Relaxed structures: P63mc InN(10-10) on Pmc21 ScAlN2(100) [wurtzite (11-20)]

4 cells of InN(10-10) on 3 of ScAlN2(100), with [0001] along [010]; the film is strained by +4.5% and +3.4% in the plane and −3.4% along its normal. The learned potential PET-MAD placed the film on the substrate, for up to three pairs of terminations. DFT then relaxed up to 6 Å on each side of the interface, with the rest of the substrate held and the rest of the film rigid, and the same atoms of each slab alone.

The interface (36 Al, 64 In, 136 N and 36 Sc atoms), relaxed in r2SCAN+rVV10:
272
Lattice="0 5.9155 0 -14.8017 0 0 0 0 56" pbc="T T F"
N -12.884 2.082 7.138
N -7.95 2.082 7.138
N -3.016 2.082 7.138
N -10.417 3.836 7.138
N -5.483 3.836 7.138
N -0.549 3.836 7.138
Al -14.636 2.229 7.447
Al -9.702 2.229 7.447
Al -4.768 2.229 7.447
Al -12.168 3.689 7.447
Al -7.235 3.689 7.447
Al -2.301 3.689 7.447
Sc -12.347 1.004 8.755
Sc -7.413 1.004 8.755
Sc -2.479 1.004 8.755
N -10.203 1.103 8.842
N -5.269 1.103 8.842
N -0.335 1.103 8.842
N -12.669 4.816 8.842
N -7.736 4.816 8.842
N -2.802 4.816 8.842
Sc -9.879 4.914 8.756
Sc -4.945 4.914 8.756
Sc -0.011 4.914 8.756
N -12.831 2.114 10.445
N -7.897 2.114 10.445
N -2.963 2.114 10.445
N -10.364 3.802 10.444
N -5.431 3.802 10.444
N -0.497 3.802 10.444
Al -14.714 2.025 10.497
Al -9.78 2.025 10.497
Al -4.846 2.025 10.497
Al -12.247 3.891 10.496
Al -7.314 3.891 10.496
Al -2.38 3.891 10.496
Sc -12.338 1.038 12.124
Sc -7.404 1.038 12.124
Sc -2.47 1.038 12.124
N -10.176 1.085 12.124
N -5.242 1.085 12.124
N -0.308 1.085 12.124
N -12.643 4.83 12.124
N -7.709 4.83 12.124
N -2.775 4.83 12.124
Sc -9.871 4.878 12.124
Sc -4.937 4.878 12.124
Sc -0.003 4.878 12.124
Al -14.71 2.013 13.785
Al -9.776 2.013 13.785
Al -4.842 2.013 13.785
N -12.831 2.132 13.785
N -7.897 2.132 13.785
N -2.964 2.132 13.785
N -10.364 3.784 13.785
N -5.431 3.784 13.785
N -0.497 3.784 13.785
Al -12.243 3.903 13.785
Al -7.309 3.903 13.785
Al -2.375 3.903 13.785
Sc -12.338 1.038 15.445
Sc -7.404 1.038 15.445
Sc -2.47 1.038 15.445
N -10.176 1.085 15.445
N -5.242 1.085 15.445
N -0.308 1.085 15.445
N -12.643 4.83 15.445
N -7.709 4.83 15.445
N -2.775 4.83 15.445
Sc -9.871 4.878 15.445
Sc -4.937 4.878 15.445
Sc -0.003 4.878 15.445
Al -14.71 2.013 17.106
Al -9.776 2.013 17.106
Al -4.842 2.013 17.106
N -12.831 2.132 17.106
N -7.897 2.132 17.106
N -2.964 2.132 17.106
N -10.364 3.784 17.106
N -5.431 3.784 17.106
N -0.497 3.784 17.106
Al -12.243 3.903 17.106
Al -7.309 3.903 17.106
Al -2.375 3.903 17.106
Sc -12.338 1.038 18.767
Sc -7.404 1.038 18.767
Sc -2.47 1.038 18.767
N -10.176 1.085 18.767
N -5.242 1.085 18.767
N -0.308 1.085 18.767
N -12.643 4.83 18.767
N -7.709 4.83 18.767
N -2.775 4.83 18.767
Sc -9.871 4.878 18.767
Sc -4.937 4.878 18.767
Sc -0.003 4.878 18.767
Al -14.71 2.013 20.428
Al -9.776 2.013 20.428
Al -4.842 2.013 20.428
N -12.831 2.132 20.428
N -7.897 2.132 20.428
N -2.964 2.132 20.428
N -10.364 3.784 20.428
N -5.431 3.784 20.428
N -0.497 3.784 20.428
Al -12.243 3.903 20.428
Al -7.309 3.903 20.428
Al -2.375 3.903 20.428
N -0.355 0.999 21.948
Sc -2.463 0.932 21.992
N -10.099 1.049 22.007
N -5.33 1.018 21.968
Sc -12.272 1.027 22.124
Sc -7.513 0.987 22.105
Sc -14.736 4.847 22.095
Sc -5.037 4.835 22.144
N -2.885 4.778 22.062
N -7.733 4.747 22.183
N -12.578 4.801 22.153
Sc -9.965 4.811 22.209
Al -4.798 1.851 23.57
Al -0.037 1.898 23.59
N -2.946 2.021 23.639
N -0.562 3.676 23.646
Al -2.408 3.772 23.584
N -12.992 2.053 23.733
Al -9.818 1.873 23.755
N -5.433 3.58 23.81
Al -12.322 3.779 23.841
Al -7.318 3.757 23.823
N -7.923 1.963 23.934
N -10.412 3.646 23.948
N -10.732 0.607 24.735
N -4.974 0.637 25.006
N -0.463 0.748 25.023
Sc -2.588 0.883 25.312
N -2.678 4.608 25.33
Sc -12.804 0.797 25.372
Sc -4.774 4.628 25.422
Sc -0.374 4.714 25.369
Sc -6.98 0.852 25.454
N -12.989 4.588 25.46
N -7.59 4.736 25.494
Sc -9.974 4.963 25.48
In -13.385 3.545 27.314
In -6.791 3.644 27.29
In -2.622 3.662 27.305
N -13.467 1.415 27.389
N -6.566 1.514 27.446
N -2.646 1.52 27.361
N -10 1.219 27.575
N -4.681 4.434 27.918
In -0.659 0.777 28.047
In -10.035 3.226 27.982
N -0.639 4.415 27.969
In -4.59 0.8 28.087
In -11.829 0.568 28.466
In -8.204 0.595 28.499
N -11.775 4.321 28.469
N -8.327 4.353 28.541
In -4.504 3.667 30.119
In -0.778 3.663 30.135
N -4.488 1.445 30.206
N -0.769 1.439 30.182
N -11.892 1.393 30.468
N -8.165 1.4 30.501
In -11.937 3.578 30.494
In -8.136 3.579 30.527
N -2.642 4.39 31.098
In -13.803 0.689 31.242
In -2.625 0.724 31.153
N -13.807 4.391 31.211
N -6.256 4.395 31.215
In -10.036 0.633 31.306
In -6.255 0.687 31.255
N -10.044 4.361 31.264
N -13.733 1.427 33.284
N -10.033 1.427 33.284
N -6.332 1.427 33.284
N -2.632 1.427 33.284
In -13.734 3.638 33.262
In -10.033 3.638 33.262
In -6.333 3.638 33.262
In -2.633 3.638 33.262
In -11.883 0.68 34.204
In -8.183 0.68 34.204
In -4.482 0.68 34.204
In -0.782 0.68 34.204
N -11.883 4.384 34.182
N -8.183 4.384 34.182
N -4.483 4.384 34.182
N -0.782 4.384 34.182
N -11.883 1.427 36.245
N -8.183 1.427 36.245
N -4.482 1.427 36.245
N -0.782 1.427 36.245
In -11.884 3.638 36.223
In -8.183 3.638 36.223
In -4.483 3.638 36.223
In -0.782 3.638 36.223
N -13.734 4.384 37.143
N -10.033 4.384 37.143
N -6.333 4.384 37.143
N -2.632 4.384 37.143
In -13.733 0.68 37.165
In -10.033 0.68 37.165
In -6.332 0.68 37.165
In -2.632 0.68 37.165
N -13.733 1.427 39.206
N -10.033 1.427 39.206
N -6.332 1.427 39.206
N -2.632 1.427 39.206
In -13.734 3.638 39.184
In -10.033 3.638 39.184
In -6.333 3.638 39.184
In -2.633 3.638 39.184
In -11.883 0.68 40.126
In -8.183 0.68 40.126
In -4.482 0.68 40.126
In -0.782 0.68 40.126
N -11.883 4.384 40.104
N -8.183 4.384 40.104
N -4.483 4.384 40.104
N -0.782 4.384 40.104
In -11.884 3.638 42.145
In -8.183 3.638 42.145
In -4.483 3.638 42.145
In -0.782 3.638 42.145
N -11.883 1.427 42.167
N -8.183 1.427 42.167
N -4.482 1.427 42.167
N -0.782 1.427 42.167
In -13.733 0.68 43.087
In -10.033 0.68 43.087
In -6.332 0.68 43.087
In -2.632 0.68 43.087
N -13.734 4.384 43.065
N -10.033 4.384 43.065
N -6.333 4.384 43.065
N -2.632 4.384 43.065
N -13.735 1.435 45.139
N -10.035 1.435 45.139
N -6.334 1.435 45.139
N -2.634 1.435 45.139
In -13.734 3.657 45.119
In -10.034 3.657 45.119
In -6.333 3.657 45.119
In -2.633 3.657 45.119
In -11.884 0.664 45.983
In -8.184 0.664 45.983
In -4.483 0.664 45.983
In -0.783 0.664 45.983
N -11.884 4.384 46.01
N -8.184 4.384 46.01
N -4.483 4.384 46.01
N -0.783 4.384 46.01
N -11.885 1.463 48.101
N -8.185 1.463 48.101
N -4.484 1.463 48.101
N -0.784 1.463 48.101
In -11.884 3.674 48.135
In -8.184 3.674 48.135
In -4.483 3.674 48.135
In -0.783 3.674 48.135
In -13.736 0.538 48.69
In -10.036 0.538 48.69
In -6.335 0.538 48.69
In -2.635 0.538 48.69
N -13.735 4.413 48.876
N -10.035 4.413 48.876
N -6.334 4.413 48.876
N -2.634 4.413 48.876

The strained slab of P63mc InN(10-10) alone (64 In and 64 N atoms), relaxed in r2SCAN+rVV10:
128
Lattice="0 5.9155 0 -14.8017 0 0 0 0 34.56" pbc="T T F"
N -13.735 1.447 6.58
N -10.034 1.447 6.58
N -6.334 1.447 6.58
N -2.633 1.447 6.58
In -13.734 3.491 6.763
In -10.034 3.491 6.763
In -6.334 3.491 6.763
In -2.633 3.491 6.763
In -11.884 0.709 7.32
In -8.184 0.709 7.32
In -4.483 0.709 7.32
In -0.783 0.709 7.32
N -11.884 4.418 7.364
N -8.184 4.418 7.364
N -4.484 4.418 7.364
N -0.783 4.417 7.364
N -11.884 1.428 9.445
N -8.184 1.428 9.445
N -4.483 1.428 9.445
N -0.783 1.428 9.445
In -11.884 3.623 9.468
In -8.184 3.623 9.468
In -4.484 3.623 9.468
In -0.783 3.623 9.468
In -13.735 0.704 10.333
In -10.034 0.704 10.332
In -6.333 0.704 10.332
In -2.633 0.704 10.332
N -13.735 4.398 10.321
N -10.034 4.398 10.321
N -6.334 4.398 10.321
N -2.633 4.398 10.321
N -13.734 1.429 12.391
N -10.033 1.429 12.391
N -6.333 1.429 12.391
N -2.633 1.429 12.391
In -13.734 3.64 12.369
In -10.034 3.64 12.369
In -6.333 3.64 12.369
In -2.633 3.64 12.369
In -11.883 0.683 13.311
In -8.183 0.683 13.311
In -4.483 0.683 13.311
In -0.782 0.683 13.311
N -11.884 4.387 13.289
N -8.184 4.387 13.289
N -4.483 4.387 13.289
N -0.783 4.387 13.289
In -11.884 3.64 15.33
In -8.184 3.64 15.33
In -4.483 3.64 15.33
In -0.783 3.64 15.33
N -11.884 1.429 15.352
N -8.183 1.429 15.352
N -4.483 1.429 15.352
N -0.782 1.429 15.352
N -13.734 4.387 16.25
N -10.034 4.387 16.25
N -6.333 4.387 16.25
N -2.633 4.387 16.25
In -13.734 0.683 16.272
In -10.033 0.683 16.272
In -6.333 0.683 16.272
In -2.632 0.683 16.272
N -13.734 1.429 18.313
N -10.033 1.429 18.313
N -6.333 1.429 18.313
N -2.633 1.429 18.313
In -13.734 3.64 18.291
In -10.034 3.64 18.291
In -6.333 3.64 18.291
In -2.633 3.64 18.291
In -11.883 0.683 19.233
In -8.183 0.683 19.233
In -4.483 0.683 19.233
In -0.782 0.683 19.233
N -11.884 4.387 19.211
N -8.184 4.387 19.211
N -4.483 4.387 19.211
N -0.783 4.387 19.211
N -11.884 1.429 21.274
N -8.183 1.429 21.274
N -4.483 1.429 21.274
N -0.782 1.429 21.274
In -11.884 3.64 21.253
In -8.184 3.64 21.253
In -4.483 3.64 21.253
In -0.783 3.64 21.253
In -13.734 0.683 22.194
In -10.033 0.683 22.194
In -6.333 0.683 22.194
In -2.632 0.683 22.194
N -13.734 4.387 22.172
N -10.034 4.387 22.172
N -6.333 4.387 22.172
N -2.633 4.387 22.172
N -13.736 1.437 24.246
N -10.035 1.437 24.246
N -6.335 1.437 24.246
N -2.634 1.437 24.246
In -13.735 3.659 24.226
In -10.034 3.659 24.226
In -6.334 3.659 24.226
In -2.634 3.659 24.226
In -11.884 0.666 25.091
In -8.184 0.666 25.091
In -4.484 0.666 25.091
In -0.783 0.666 25.091
N -11.885 4.386 25.117
N -8.184 4.386 25.117
N -4.484 4.386 25.117
N -0.783 4.386 25.117
N -11.886 1.465 27.208
N -8.185 1.465 27.208
N -4.485 1.465 27.208
N -0.785 1.465 27.208
In -11.885 3.676 27.242
In -8.184 3.676 27.242
In -4.484 3.676 27.242
In -0.783 3.676 27.242
In -13.736 0.54 27.797
In -10.036 0.54 27.797
In -6.336 0.54 27.797
In -2.635 0.54 27.797
N -13.736 4.416 27.983
N -10.035 4.416 27.983
N -6.335 4.416 27.983
N -2.634 4.416 27.983

The interface (36 Al, 64 In, 136 N and 36 Sc atoms), relaxed in r2SCAN+rVV10:
272
Lattice="0 5.9155 0 -14.8017 0 0 0 0 56" pbc="T T F"
Sc -12.368 1.011 7.221
Sc -7.434 1.011 7.221
Sc -2.5 1.011 7.221
Sc -9.901 4.91 7.222
Sc -4.967 4.91 7.222
Sc -0.033 4.91 7.222
N -10.26 0.983 7.356
N -5.326 0.983 7.356
N -0.392 0.983 7.356
N -12.723 4.938 7.356
N -7.79 4.938 7.356
N -2.856 4.938 7.356
Al -14.75 1.985 8.9
Al -9.816 1.985 8.9
Al -4.882 1.985 8.9
N -12.85 2.125 8.858
N -7.916 2.125 8.858
N -2.982 2.125 8.858
N -10.38 3.794 8.858
N -5.446 3.794 8.858
N -0.512 3.794 8.858
Al -12.28 3.933 8.9
Al -7.347 3.933 8.9
Al -2.413 3.933 8.9
Sc -12.347 1.039 10.561
Sc -7.414 1.039 10.561
Sc -2.48 1.039 10.561
N -10.181 1.086 10.587
N -5.247 1.086 10.587
N -0.313 1.086 10.587
N -12.648 4.832 10.587
N -7.714 4.832 10.587
N -2.78 4.832 10.587
Sc -9.878 4.878 10.563
Sc -4.944 4.878 10.563
Sc -0.01 4.878 10.563
Al -14.71 2.013 12.225
Al -9.776 2.013 12.225
Al -4.842 2.013 12.225
N -12.831 2.132 12.225
N -7.897 2.132 12.225
N -2.964 2.132 12.225
N -10.364 3.784 12.225
N -5.431 3.784 12.225
N -0.497 3.784 12.225
Al -12.243 3.903 12.225
Al -7.309 3.903 12.225
Al -2.375 3.903 12.225
Sc -12.338 1.038 13.886
Sc -7.404 1.038 13.886
Sc -2.47 1.038 13.886
N -10.176 1.085 13.886
N -5.242 1.085 13.886
N -0.308 1.085 13.886
N -12.643 4.83 13.886
N -7.709 4.83 13.886
N -2.775 4.83 13.886
Sc -9.871 4.878 13.886
Sc -4.937 4.878 13.886
Sc -0.003 4.878 13.886
Al -14.71 2.013 15.546
Al -9.776 2.013 15.546
Al -4.842 2.013 15.546
N -12.831 2.132 15.546
N -7.897 2.132 15.546
N -2.964 2.132 15.546
N -10.364 3.784 15.546
N -5.431 3.784 15.546
N -0.497 3.784 15.546
Al -12.243 3.903 15.546
Al -7.309 3.903 15.546
Al -2.375 3.903 15.546
Sc -12.338 1.038 17.207
Sc -7.404 1.038 17.207
Sc -2.47 1.038 17.207
N -10.176 1.085 17.207
N -5.242 1.085 17.207
N -0.308 1.085 17.207
N -12.643 4.83 17.207
N -7.709 4.83 17.207
N -2.775 4.83 17.207
Sc -9.871 4.878 17.207
Sc -4.937 4.878 17.207
Sc -0.003 4.878 17.207
Al -14.71 2.013 18.868
Al -9.776 2.013 18.868
Al -4.842 2.013 18.868
N -12.831 2.132 18.868
N -7.897 2.132 18.868
N -2.964 2.132 18.868
N -10.364 3.784 18.868
N -5.431 3.784 18.868
N -0.497 3.784 18.868
Al -12.243 3.903 18.868
Al -7.309 3.903 18.868
Al -2.375 3.903 18.868
Sc -12.338 1.038 20.529
Sc -7.404 1.038 20.529
Sc -2.47 1.038 20.529
N -10.176 1.085 20.529
N -5.242 1.085 20.529
N -0.308 1.085 20.529
N -12.643 4.83 20.529
N -7.709 4.83 20.529
N -2.775 4.83 20.529
Sc -9.871 4.878 20.529
Sc -4.937 4.878 20.529
Sc -0.003 4.878 20.529
Al -4.823 2.033 22.117
N -7.938 2.149 22.138
Al -7.297 3.889 22.145
Al -14.704 2.004 22.172
Al -9.798 2.037 22.168
N -12.812 2.095 22.233
N -2.934 2.122 22.232
N -10.402 3.787 22.166
N -5.417 3.793 22.179
N -0.458 3.808 22.248
Al -12.272 3.899 22.218
Al -2.368 3.922 22.224
Sc -7.494 0.988 23.746
N -5.399 1.099 23.652
N -7.745 4.827 23.733
N -0.264 1.029 23.822
Sc -9.836 4.866 23.809
Sc -5.003 4.968 23.835
Sc -12.26 0.999 23.893
N -10.102 1.082 23.889
N -12.615 4.806 23.929
N -2.84 4.889 23.853
Sc -2.472 1.081 23.963
Sc -0.075 4.837 24.024
Al -5.176 2.234 25.075
Al -14.555 2.187 25.168
N -10.08 3.741 25.431
N -5.59 3.934 25.446
Al -7.438 3.977 25.427
Al -9.544 2.034 25.477
N -7.673 2.068 25.466
N -3.402 2.077 25.521
N -0.85 3.538 25.457
Al -11.942 3.936 25.523
Al -2.704 3.862 25.54
N -12.737 2.187 25.55
N -7.688 4.754 27.144
N -3.516 4.771 27.103
N -11.761 4.872 27.179
In -7.535 0.957 27.31
In -11.811 1.086 27.279
In -3.683 0.99 27.35
N -9.711 1.758 27.609
In -5.585 4.016 27.788
In -9.694 4.109 27.766
In -0.317 1.192 27.902
N -0.254 5.093 27.914
N -5.661 1.761 28.06
In -13.298 4.131 28.422
In -2.017 4.109 28.438
N -13.262 1.983 28.53
N -2.164 1.953 28.509
In -9.54 1.021 30.037
N -9.54 4.724 29.982
N -5.794 4.728 30.002
In -5.806 1.035 30.132
In -13.184 1.051 30.45
In -2.174 1.051 30.453
N -13.158 4.8 30.473
N -2.174 4.797 30.475
N -7.704 1.777 31.016
In -7.663 4.03 30.997
N -11.257 1.805 31.13
N -4.064 1.815 31.18
N -0.275 1.836 31.199
In -11.27 4.012 31.152
In -4.066 4.01 31.157
In -0.265 4.027 31.204
In -11.372 1.045 33.178
In -7.671 1.045 33.178
In -3.971 1.045 33.178
In -0.271 1.045 33.178
N -11.371 4.749 33.2
N -7.671 4.749 33.2
N -3.97 4.749 33.2
N -0.27 4.749 33.2
N -13.222 1.792 34.098
N -9.521 1.792 34.098
N -5.821 1.792 34.098
N -2.121 1.792 34.098
In -13.221 4.003 34.12
In -9.521 4.003 34.12
In -5.821 4.003 34.12
In -2.12 4.003 34.12
In -13.222 1.045 36.14
In -9.522 1.045 36.14
In -5.821 1.045 36.14
In -2.121 1.045 36.14
N -13.222 4.749 36.161
N -9.521 4.749 36.161
N -5.821 4.749 36.161
N -2.12 4.749 36.161
N -11.372 1.792 37.059
N -7.671 1.792 37.059
N -3.971 1.792 37.059
N -0.271 1.792 37.059
In -11.371 4.003 37.081
In -7.671 4.003 37.081
In -3.97 4.003 37.081
In -0.27 4.003 37.081
In -11.372 1.045 39.101
In -7.671 1.045 39.101
In -3.971 1.045 39.101
In -0.271 1.045 39.101
N -11.371 4.749 39.123
N -7.671 4.749 39.123
N -3.97 4.749 39.123
N -0.27 4.749 39.123
N -13.222 1.792 40.02
N -9.521 1.792 40.02
N -5.821 1.792 40.02
N -2.121 1.792 40.02
In -13.221 4.003 40.042
In -9.521 4.003 40.042
In -5.821 4.003 40.042
In -2.12 4.003 40.042
In -13.222 1.045 42.062
In -9.522 1.045 42.062
In -5.821 1.045 42.062
In -2.121 1.045 42.062
N -13.222 4.749 42.084
N -9.521 4.749 42.084
N -5.821 4.749 42.084
N -2.12 4.749 42.084
N -11.372 1.792 42.982
N -7.671 1.792 42.982
N -3.971 1.792 42.982
N -0.271 1.792 42.982
In -11.371 4.003 43.004
In -7.671 4.003 43.004
In -3.97 4.003 43.004
In -0.27 4.003 43.004
In -11.372 1.064 45.035
In -7.672 1.064 45.035
In -3.971 1.064 45.035
In -0.271 1.064 45.035
N -11.373 4.757 45.055
N -7.673 4.757 45.055
N -3.972 4.757 45.055
N -0.272 4.757 45.055
N -13.223 1.791 45.927
N -9.522 1.791 45.927
N -5.822 1.791 45.927
N -2.121 1.791 45.927
In -13.222 3.986 45.9
In -9.522 3.986 45.9
In -5.822 3.986 45.9
In -2.121 3.986 45.9
N -13.224 4.785 48.017
N -9.523 4.785 48.017
N -5.823 4.785 48.017
N -2.122 4.785 48.017
In -13.223 1.081 48.051
In -9.522 1.081 48.051
In -5.822 1.081 48.051
In -2.121 1.081 48.051
In -11.374 3.86 48.606
In -7.674 3.86 48.606
In -3.973 3.86 48.606
In -0.273 3.86 48.606
N -11.373 1.821 48.793
N -7.673 1.821 48.793
N -3.972 1.821 48.793
N -0.272 1.821 48.793
